Relaxed crystal structures

Sc2Br2Cl (C2/m), relaxed in r2SCAN:
{"group": "C2/m", "cell": {"a": 16.707, "b": 3.616, "c": 9.834, "beta": 108.78}, "sites": [["Sc", "4i", 0.0726, 0, 0.2473], ["Sc", "4i", 0.4184, 0, 0.0315], ["Br", "4i", 0.1988, 0, 0.1363], ["Br", "4i", 0.3708, 0, 0.5473], ["Cl", "4i", 0.0809, 0, 0.7747]]}

Sc2CuAl2 (C2/m), relaxed in r2SCAN:
{"group": "C2/m", "cell": {"a": 10.038, "b": 4.213, "c": 9.852, "beta": 116.8}, "sites": [["Sc", "4i", 0.0048, 0, 0.3305], ["Sc", "4i", 0.1799, 0, 0.1039], ["Cu", "4i", 0.2754, 0, 0.6578], ["Al", "4i", 0.3489, 0, 0.4394], ["Al", "4i", 0.48, 0, 0.1217]]}
